Relaxed structures: Pbcn MgTe2O5(010) on P42/mnm SnO2(101)

2 cells of MgTe2O5(010) on 3 of SnO2(101), with [001] along [10-1]; the film is strained by −1.2% and −3.5% in the plane and +1.2% along its normal. The learned potential PET-MAD placed the film on the substrate, for up to three pairs of terminations. DFT then relaxed up to 6 Å on each side of the interface, with the rest of the substrate held and the rest of the film rigid, and the same atoms of each slab alone.

The interface (16 Mg, 164 O, 42 Sn and 32 Te atoms), relaxed in r2SCAN+rVV10:
254
Lattice="0 5.7317 0 -14.2559 0 0 0 0 53.76" pbc="T T F"
O -13.379 0.989 7.147
O -8.627 0.989 7.147
O -3.876 0.989 7.147
O -12.761 3.851 7.146
O -8.009 3.851 7.146
O -3.257 3.851 7.146
Sn -12.061 2.227 8.019
Sn -7.309 2.227 8.019
Sn -2.557 2.227 8.019
Sn -14.074 5.092 8.02
Sn -9.322 5.092 8.02
Sn -4.57 5.092 8.02
O -10.97 0.513 8.717
O -6.218 0.513 8.717
O -1.466 0.513 8.717
O -10.415 3.379 8.72
O -5.663 3.379 8.72
O -0.911 3.379 8.72
O -12.801 2.027 9.9
O -8.049 2.027 9.9
O -3.297 2.027 9.9
O -13.335 4.892 9.902
O -8.584 4.892 9.902
O -3.832 4.892 9.902
Sn -11.848 0.357 10.626
Sn -7.097 0.357 10.626
Sn -2.345 0.357 10.626
Sn -9.536 3.222 10.627
Sn -4.784 3.222 10.627
Sn -0.032 3.222 10.627
O -10.431 1.568 11.447
O -5.679 1.568 11.447
O -0.927 1.568 11.447
O -10.956 4.433 11.445
O -6.204 4.433 11.445
O -1.452 4.433 11.445
O -12.803 0.232 12.475
O -8.052 0.232 12.475
O -3.299 0.232 12.475
O -13.332 3.098 12.475
O -8.58 3.098 12.475
O -3.828 3.098 12.475
Sn -9.504 1.436 13.287
Sn -4.752 1.436 13.287
Sn 0 1.436 13.287
Sn -11.88 4.302 13.287
Sn -7.128 4.302 13.287
Sn -2.376 4.302 13.287
O -10.956 2.64 14.099
O -6.204 2.64 14.099
O -1.452 2.64 14.099
O -10.427 5.506 14.099
O -5.676 5.506 14.099
O -0.923 5.506 14.099
O -13.332 1.306 15.132
O -8.58 1.306 15.132
O -3.828 1.306 15.132
O -12.803 4.172 15.132
O -8.052 4.172 15.132
O -3.299 4.172 15.132
Sn -11.88 2.51 15.944
Sn -7.128 2.51 15.944
Sn -2.376 2.51 15.944
Sn -9.504 5.376 15.944
Sn -4.752 5.376 15.944
Sn 0 5.376 15.944
O -10.956 0.848 16.756
O -6.204 0.848 16.756
O -1.452 0.848 16.756
O -10.427 3.714 16.756
O -5.676 3.714 16.756
O -0.923 3.714 16.756
O -12.803 2.38 17.789
O -8.052 2.38 17.789
O -3.299 2.38 17.789
O -13.332 5.246 17.789
O -8.58 5.246 17.789
O -3.828 5.246 17.789
Sn -11.88 0.718 18.601
Sn -7.128 0.718 18.601
Sn -2.376 0.718 18.601
Sn -9.504 3.584 18.601
Sn -4.752 3.584 18.601
Sn 0 3.584 18.601
O -10.427 1.922 19.413
O -5.676 1.922 19.413
O -0.923 1.922 19.413
O -10.956 4.788 19.413
O -6.204 4.788 19.413
O -1.452 4.788 19.413
O -12.804 0.558 20.444
O -3.319 0.605 20.427
O -13.315 3.444 20.422
O -3.837 3.445 20.441
O -8.043 0.601 20.46
O -8.599 3.458 20.469
Sn -14.2 1.786 21.239
Sn -2.411 4.68 21.202
Sn -9.531 1.786 21.281
Sn -4.761 1.793 21.259
Sn -11.883 4.628 21.269
Sn -7.131 4.673 21.274
O -10.432 0.089 22.039
O -1.002 0.193 22.027
O -6.224 2.972 22.032
O -1.385 3.055 21.952
O -5.623 0.126 22.076
O -11.043 2.935 22.06
O -8.616 1.568 23.137
O -3.757 1.707 23.149
O -12.877 4.526 23.118
O -8.03 4.496 23.132
O -3.274 4.526 23.055
O -13.377 1.621 23.153
Sn -2.206 2.895 23.759
Sn -0.164 5.667 23.848
Sn -4.682 0.011 23.938
Sn -7.15 2.752 23.852
Sn -9.611 5.568 23.911
Sn -11.907 2.853 23.995
O -5.635 4.048 24.542
O -11.009 1.158 24.706
O -6.12 1.177 24.729
O -10.392 3.928 24.68
O -1.351 1.391 24.773
O -1.036 4.15 24.772
O -13.005 3.024 25.766
O -3.779 5.297 25.762
O -8.978 0.223 25.902
O -7.451 2.996 25.891
Mg -7.239 1.023 26.428
Mg -0.473 2.176 26.429
O -12.101 5.347 26.384
Te -5.701 3.652 26.493
Te -10.598 0.801 26.789
O -1.322 0.35 27.194
Te -3.139 0.703 27.185
O -6.449 5.135 27.28
Te -12.04 3.681 27.388
O -1.849 2.917 27.701
O -13.36 1.929 27.907
O -6.217 1.99 27.997
O -9.002 2.092 28.144
O -10.253 5.192 28.28
O -3.504 5.241 28.593
O -12.98 4.52 28.801
Te -8.804 3.662 29.122
Te -1.648 3.853 29.281
Te -13.954 0.93 29.375
Te -6.857 1.016 29.477
O -12.364 1.107 30.327
O -0.593 2.45 30.284
O -3.152 3.345 30.276
O -10.254 3.442 30.264
Mg -11.384 5.104 30.35
O -5.27 1.02 30.42
O -7.606 2.495 30.442
Mg -4.157 5.105 30.51
Mg -11.298 2.263 31.642
Mg -4.17 2.263 31.642
O -10.261 0.548 31.743
O -3.133 0.548 31.743
O -12.338 3.974 31.744
O -5.21 3.974 31.744
O -7.731 5.13 31.66
O -0.603 5.13 31.66
Te -8.686 0.83 32.678
Te -1.558 0.83 32.678
Te -13.911 3.692 32.682
Te -6.783 3.692 32.682
O -12.659 1.872 33.232
O -5.532 1.872 33.232
O -9.937 2.653 33.235
O -2.808 2.653 33.235
O -13.513 4.764 34.174
O -6.385 4.764 34.174
O -9.068 5.484 34.169
O -1.94 5.484 34.169
Te -12.229 0.808 34.727
Te -5.101 0.808 34.727
Te -10.364 3.718 34.728
Te -3.236 3.718 34.728
O -13.817 1.172 35.631
O -6.689 1.172 35.631
O -8.779 3.351 35.638
O -1.651 3.351 35.638
O -11.297 2.267 35.734
O -4.169 2.267 35.734
Mg -7.731 5.126 35.768
Mg -0.604 5.126 35.768
Mg -7.729 2.26 36.991
Mg -0.602 2.26 36.991
O -11.309 5.133 37.02
O -4.181 5.133 37.02
O -8.778 0.483 37.125
O -1.65 0.483 37.125
O -13.816 4.039 37.126
O -6.688 4.039 37.126
Te -10.368 0.856 38.025
Te -3.24 0.856 38.025
Te -12.229 3.671 38.032
Te -5.101 3.671 38.032
O -13.515 1.892 38.585
O -6.387 1.892 38.585
O -9.063 2.61 38.596
O -1.935 2.61 38.596
O -12.668 4.731 39.526
O -5.54 4.731 39.526
O -9.952 5.518 39.518
O -2.824 5.518 39.518
Te -13.914 0.826 40.081
Te -6.786 0.826 40.081
Te -8.683 3.706 40.077
Te -1.555 3.706 40.077
O -12.338 1.109 41.013
O -5.21 1.109 41.013
O -10.253 3.417 41.017
O -3.125 3.417 41.017
O -7.725 2.275 41.096
O -0.597 2.275 41.096
Mg -11.302 5.126 41.115
Mg -4.174 5.126 41.115
O -10.251 0.547 42.445
O -3.123 0.547 42.445
Mg -11.3 2.263 42.387
Mg -4.172 2.263 42.387
O -12.353 3.972 42.438
O -5.225 3.972 42.438
O -7.733 5.131 42.414
O -0.605 5.131 42.414
Te -8.68 0.877 43.384
Te -1.552 0.877 43.384
Te -13.918 3.644 43.385
Te -6.79 3.644 43.385
O -12.672 1.833 44.012
O -5.544 1.833 44.012
O -9.934 2.694 44.013
O -2.806 2.694 44.013
O -13.473 4.622 44.929
O -6.345 4.622 44.929
O -9.107 5.633 44.934
O -1.979 5.633 44.934
Te -12.213 0.836 45.571
Te -5.085 0.836 45.571
Te -10.375 3.685 45.579
Te -3.247 3.685 45.579
Mg -7.727 5.12 46.243
Mg -0.599 5.12 46.243
O -13.744 0.932 46.611
O -6.616 0.932 46.611
O -11.299 2.262 46.55
O -4.171 2.262 46.55
O -8.832 3.57 46.598
O -1.704 3.57 46.598

The strained slab of Pbcn MgTe2O5(010) alone (16 Mg, 80 O and 32 Te atoms), relaxed in r2SCAN+rVV10:
128
Lattice="0 5.7317 0 -14.2559 0 0 0 0 33.6" pbc="T T F"
O -8.874 0.649 6.578
O -1.747 0.649 6.579
O -13.784 3.755 6.571
O -6.656 3.755 6.571
O -11.341 5.083 6.614
O -4.213 5.083 6.614
Mg -7.761 2.2 6.94
Mg -0.633 2.2 6.94
Te -10.411 0.755 7.59
Te -3.283 0.755 7.59
Te -12.251 3.667 7.589
Te -5.123 3.667 7.589
O -13.505 1.707 8.267
O -6.377 1.707 8.267
O -9.142 2.702 8.268
O -2.014 2.702 8.268
O -12.71 4.648 9.145
O -5.583 4.648 9.145
O -9.972 5.494 9.142
O -2.844 5.494 9.142
Te -13.954 0.736 9.802
Te -6.826 0.736 9.802
Te -8.711 3.68 9.804
Te -1.583 3.68 9.804
O -12.391 1.048 10.74
O -5.263 1.048 10.74
O -10.277 3.357 10.734
O -3.149 3.357 10.734
O -7.763 2.213 10.776
O -0.635 2.213 10.776
Mg -11.337 5.068 10.786
Mg -4.209 5.068 10.786
Mg -11.331 2.203 12.066
Mg -4.203 2.203 12.066
O -7.764 5.07 12.083
O -0.637 5.07 12.083
O -10.294 0.488 12.167
O -3.166 0.488 12.167
O -12.372 3.914 12.168
O -5.244 3.914 12.168
Te -8.72 0.77 13.102
Te -1.592 0.77 13.102
Te -13.944 3.632 13.105
Te -6.816 3.632 13.105
O -12.693 1.812 13.656
O -5.565 1.812 13.656
O -9.97 2.593 13.659
O -2.842 2.593 13.659
O -13.546 4.705 14.598
O -6.418 4.705 14.598
O -9.101 5.424 14.593
O -1.973 5.424 14.593
Te -12.262 0.748 15.151
Te -5.134 0.748 15.151
Te -10.397 3.659 15.152
Te -3.269 3.659 15.152
O -13.85 1.112 16.055
O -6.722 1.112 16.055
O -8.812 3.291 16.062
O -1.684 3.291 16.062
O -11.331 2.207 16.157
O -4.203 2.207 16.157
Mg -7.765 5.066 16.192
Mg -0.637 5.066 16.192
Mg -7.763 2.2 17.415
Mg -0.635 2.2 17.415
O -11.342 5.072 17.444
O -4.214 5.072 17.444
O -8.812 0.423 17.549
O -1.684 0.423 17.549
O -13.85 3.979 17.549
O -6.722 3.979 17.549
Te -10.401 0.796 18.448
Te -3.273 0.796 18.448
Te -12.262 3.611 18.456
Te -5.134 3.611 18.456
O -13.548 1.832 19.009
O -6.42 1.832 19.009
O -9.096 2.55 19.02
O -1.968 2.55 19.02
O -9.985 5.458 19.942
O -2.857 5.458 19.942
O -12.702 4.671 19.95
O -5.574 4.671 19.95
Te -13.947 0.766 20.505
Te -6.819 0.766 20.505
Te -8.716 3.647 20.501
Te -1.588 3.647 20.501
O -12.371 1.05 21.437
O -5.244 1.05 21.437
O -10.286 3.357 21.441
O -3.158 3.357 21.441
O -7.758 2.215 21.519
O -0.63 2.215 21.519
Mg -11.335 5.066 21.538
Mg -4.207 5.066 21.538
Mg -11.333 2.203 22.811
Mg -4.205 2.203 22.811
O -7.766 5.071 22.838
O -0.638 5.071 22.838
O -10.284 0.487 22.868
O -3.156 0.487 22.868
O -12.386 3.912 22.862
O -5.258 3.912 22.862
Te -8.713 0.817 23.808
Te -1.586 0.817 23.808
Te -13.951 3.584 23.808
Te -6.823 3.584 23.808
O -12.705 1.773 24.436
O -5.577 1.773 24.436
O -9.967 2.634 24.437
O -2.84 2.634 24.437
O -13.507 4.562 25.353
O -6.379 4.562 25.353
O -9.141 5.572 25.358
O -2.013 5.572 25.358
Te -12.246 0.776 25.995
Te -5.119 0.776 25.995
Te -10.408 3.625 26.003
Te -3.28 3.625 26.003
Mg -7.76 5.06 26.667
Mg -0.632 5.06 26.667
O -13.777 0.872 27.035
O -6.649 0.872 27.035
O -11.332 2.202 26.974
O -4.204 2.202 26.974
O -8.865 3.51 27.022
O -1.737 3.51 27.022
